Relaxed structures: Fm-3m BaF2(110) on R-3m KLaO2(10-14)

3 cells of BaF2(110) on 3 of KLaO2(10-14), with [1-1-2] along [20-2-1]; the film is strained by +4.2% and −0.5% in the plane and −1.4% along its normal. The learned potential PET-MAD placed the film on the substrate, for up to three pairs of terminations. DFT then relaxed up to 6 Å on each side of the interface, with the rest of the substrate held and the rest of the film rigid, and the same atoms of each slab alone.

The interface (27 Ba, 54 F, 21 K, 21 La and 42 O atoms), relaxed in r2SCAN+rVV10:
165
Lattice="0 7.5034 0 -11.1099 0 0 0 0 50.4" pbc="T T F"
K -11.106 4.115 7.331
K -7.402 4.115 7.331
K -3.699 4.115 7.331
O -9.26 6.309 7.426
O -5.557 6.309 7.426
O -1.853 6.309 7.426
La -7.407 0.26 7.491
La -3.704 0.26 7.491
La -0.001 0.26 7.491
O -9.259 1.926 7.676
O -5.556 1.926 7.676
O -1.853 1.926 7.676
O -11.108 0.546 9.826
O -7.404 0.546 9.826
O -3.701 0.546 9.826
La -9.261 2.17 10.032
La -5.558 2.17 10.032
La -1.855 2.17 10.032
K -9.257 5.883 10.093
K -5.553 5.883 10.093
K -1.85 5.883 10.093
O -7.408 3.742 10.273
O -3.704 3.742 10.273
O -0.001 3.742 10.273
O -9.258 2.35 12.507
O -5.555 2.35 12.507
O -1.852 2.35 12.507
K -7.407 0.192 12.702
K -3.703 0.192 12.702
K 0 0.192 12.702
La -7.407 3.944 12.702
La -3.703 3.944 12.702
La 0 3.944 12.702
O -9.258 5.538 12.898
O -5.555 5.538 12.898
O -1.852 5.538 12.898
O -7.407 4.178 15.142
O -3.703 4.178 15.142
O 0 4.178 15.142
K -9.258 2.02 15.338
K -5.555 2.02 15.338
K -1.852 2.02 15.338
La -9.258 5.772 15.338
La -5.555 5.772 15.338
La -1.852 5.772 15.338
O -7.407 7.366 15.533
O -3.703 7.366 15.533
O 0 7.366 15.533
O -9.258 6.005 17.778
O -5.555 6.005 17.778
O -1.852 6.005 17.778
La -7.407 0.096 17.973
La -3.703 0.096 17.973
La 0 0.096 17.973
K -7.407 3.848 17.973
K -3.703 3.848 17.973
K 0 3.848 17.973
O -9.258 1.69 18.168
O -5.555 1.69 18.168
O -1.852 1.69 18.168
O -11.087 0.301 20.421
O -7.403 0.326 20.423
O -3.724 0.315 20.41
K -5.555 5.636 20.508
La -9.26 1.913 20.618
La -5.551 1.876 20.635
La -1.855 1.887 20.631
K -9.246 5.681 20.628
K -1.846 5.685 20.62
O -7.376 3.498 20.822
O -3.714 3.463 20.836
O -0.02 3.545 20.839
O -9.295 2.188 22.962
O -1.851 2.155 22.986
O -5.53 5.253 23.041
La -0.041 3.72 23.201
La -7.34 3.811 23.171
La -3.693 3.832 23.238
K -3.825 7.443 23.209
O -5.542 2.127 23.271
O -1.846 5.396 23.406
K -10.913 7.494 23.387
O -9.23 5.177 23.539
K -7.519 7.49 23.52
F -3.5 3.725 25.762
F -0.565 3.809 25.802
F -6.631 4.309 25.841
Ba -1.847 6.109 25.914
F -8.12 1.825 25.955
Ba -5.532 1.922 26.035
F -10.396 6.643 26.048
F -4.184 7.219 25.998
Ba -9.179 4.317 26.164
F -1.067 0.42 27.922
Ba -5.455 5.518 27.949
Ba -9.273 0.51 27.985
F -6.493 0.464 28.03
Ba -1.88 2.885 28.025
F -10.244 2.949 28.159
F -4.596 2.971 28.201
F -2.792 5.347 28.179
F -8.22 5.57 28.157
F -8.305 1.729 30.198
Ba -5.577 1.71 30.23
F -2.791 1.696 30.207
Ba -9.242 4.234 30.241
F -6.494 4.241 30.167
F -0.897 4.191 30.17
F -10.23 6.743 30.166
F -4.594 6.724 30.18
Ba -1.845 6.714 30.202
Ba -9.256 0.466 32.352
F -6.506 0.463 32.353
F -0.898 0.471 32.353
F -10.21 2.965 32.353
F -4.601 2.973 32.353
Ba -1.85 2.967 32.352
F -8.305 5.474 32.353
Ba -5.553 5.468 32.352
F -2.803 5.466 32.353
F -8.305 1.722 34.499
Ba -5.553 1.717 34.499
F -2.803 1.714 34.499
Ba -9.256 4.218 34.499
F -6.506 4.215 34.499
F -0.898 4.223 34.499
F -10.21 6.716 34.499
F -4.601 6.724 34.499
Ba -1.85 6.719 34.499
Ba -9.256 0.466 36.645
F -6.506 0.463 36.646
F -0.898 0.471 36.645
F -10.21 2.965 36.646
F -4.601 2.973 36.645
Ba -1.85 2.967 36.645
F -8.305 5.474 36.645
Ba -5.553 5.468 36.645
F -2.803 5.466 36.646
F -8.305 1.72 38.814
Ba -5.554 1.717 38.778
F -2.8 1.72 38.814
Ba -9.258 4.218 38.778
F -6.504 4.221 38.814
F -0.898 4.221 38.814
F -10.207 6.722 38.814
F -4.601 6.722 38.814
Ba -1.851 6.719 38.778
F -6.497 0.468 40.945
F -0.906 0.467 40.943
F -10.201 2.969 40.945
F -4.609 2.968 40.943
F -8.312 5.469 40.943
F -2.794 5.47 40.945
Ba -9.256 0.466 41.03
Ba -1.85 2.967 41.03
Ba -5.553 5.468 41.03
F -2.894 1.617 43.028
Ba -5.553 1.715 42.957
F -8.209 1.813 43.037
F -6.598 4.118 43.028
Ba -9.256 4.216 42.957
F -0.803 4.314 43.037
F -10.301 6.62 43.028
Ba -1.85 6.717 42.957
F -4.506 6.815 43.037

The strained slab of Fm-3m BaF2(110) alone (27 Ba and 54 F atoms), relaxed in r2SCAN+rVV10:
81
Lattice="0 7.5034 0 -11.1099 0 0 0 0 30.24" pbc="T T F"
F -2.886 1.624 6.607
F -8.216 1.802 6.604
F -6.589 4.126 6.605
F -0.809 4.303 6.604
F -10.293 6.627 6.605
F -4.513 6.804 6.602
Ba -5.551 1.713 6.667
Ba -9.255 4.214 6.667
Ba -1.848 6.715 6.667
Ba -9.255 0.462 8.607
Ba -1.847 2.964 8.608
Ba -5.551 5.465 8.606
F -6.497 0.464 8.682
F -0.9 0.463 8.684
F -10.2 2.965 8.683
F -4.604 2.965 8.684
F -8.307 5.466 8.682
F -2.795 5.466 8.683
F -8.297 1.715 10.817
Ba -5.55 1.713 10.848
F -2.805 1.713 10.818
Ba -9.252 4.214 10.849
F -6.51 4.215 10.817
F -0.891 4.217 10.818
F -10.211 6.715 10.818
F -4.594 6.718 10.818
Ba -1.847 6.715 10.848
Ba -9.254 0.463 12.976
F -6.504 0.46 12.977
F -0.896 0.468 12.976
F -10.208 2.961 12.977
F -4.6 2.969 12.976
Ba -1.848 2.964 12.976
F -8.303 5.47 12.976
Ba -5.551 5.465 12.976
F -2.801 5.462 12.977
F -8.303 1.719 15.122
Ba -5.551 1.713 15.122
F -2.801 1.711 15.123
Ba -9.254 4.215 15.122
F -6.504 4.212 15.123
F -0.896 4.22 15.122
F -10.208 6.713 15.123
F -4.6 6.721 15.122
Ba -1.848 6.716 15.122
Ba -9.254 0.463 17.268
F -6.504 0.46 17.269
F -0.896 0.468 17.268
F -10.208 2.961 17.269
F -4.6 2.969 17.268
Ba -1.848 2.964 17.268
F -8.303 5.47 17.268
Ba -5.551 5.465 17.268
F -2.801 5.462 17.269
F -8.303 1.717 19.437
Ba -5.553 1.714 19.401
F -2.799 1.717 19.437
Ba -9.256 4.215 19.401
F -6.502 4.218 19.437
F -0.896 4.218 19.437
F -10.205 6.719 19.437
F -4.6 6.719 19.437
Ba -1.849 6.716 19.401
F -6.495 0.465 21.568
F -0.904 0.464 21.567
F -10.199 2.966 21.568
F -4.607 2.965 21.567
F -8.31 5.466 21.567
F -2.792 5.467 21.568
Ba -9.254 0.462 21.654
Ba -1.848 2.963 21.654
Ba -5.551 5.465 21.654
Ba -5.551 1.711 23.58
Ba -9.254 4.212 23.58
Ba -1.848 6.714 23.58
F -2.893 1.614 23.652
F -8.207 1.81 23.661
F -6.596 4.115 23.652
F -0.801 4.311 23.661
F -10.299 6.616 23.652
F -4.504 6.812 23.661
